Relaxed surfaces of Zr2AlN (P63/mmc)

Miller indices refer to the conventional cell with roughly a = 3.3 Å, c = 14.4 Å. A slab's termination, or an adsorbate's site, needn't be the most stable one. Unless it was free, the lattice is the bulk crystal's, which may come from another functional.

A (0001) slab with NZr2 beyond the crystal's formula (2 Al, 3 N and 6 Zr atoms), relaxed in r2SCAN:
11
Lattice="3.2443 0 0 -1.6221 2.8096 0 0 0 31.9544" pbc="T T F"
Zr 1.622 0.937 7.531
N 0 0 8.779
Zr 0 1.873 10.044
Al 1.622 0.937 12.378
Zr 0 1.873 14.693
N 0 0 15.977
Zr 1.622 0.937 17.261
Al 0 1.873 19.576
Zr 1.622 0.937 21.911
N 0 0 23.175
Zr 0 1.873 24.424

A (0001) slab with Al beyond the crystal's formula (3 Al, 2 N and 4 Zr atoms), relaxed in r2SCAN:
9
Lattice="3.2443 0 0 -1.6221 2.8096 0 0 0 29.3984" pbc="T T F"
Al 1.622 0.937 7.543
Zr 0 1.873 9.817
N 0 0 11.113
Zr 1.622 0.937 12.389
Al 0 1.873 14.699
Zr 1.622 0.937 17.01
N 0 0 18.286
Zr 0 1.873 19.582
Al 1.622 0.937 21.856

A (0001) slab (4 Al, 4 N and 8 Zr atoms), relaxed in r2SCAN:
16
Lattice="3.2443 0 0 0 5.6192 0 0 0 29.3984" pbc="T T F"
Al 1.622 1.639 7.614
Zr 1.622 4.562 9.782
Zr 0 1.776 9.86
N 0 5.5 11.068
N 1.622 2.726 11.151
Zr 1.622 0.831 12.369
Zr 0 3.656 12.369
Al 0 1.77 14.695
Al 1.622 4.579 14.703
Zr 1.622 0.847 17.029
Zr 0 3.64 17.029
N 0 5.536 18.248
N 1.622 2.69 18.33
Zr 1.622 4.586 19.538
Zr 0 1.752 19.617
Al 0 4.449 21.784
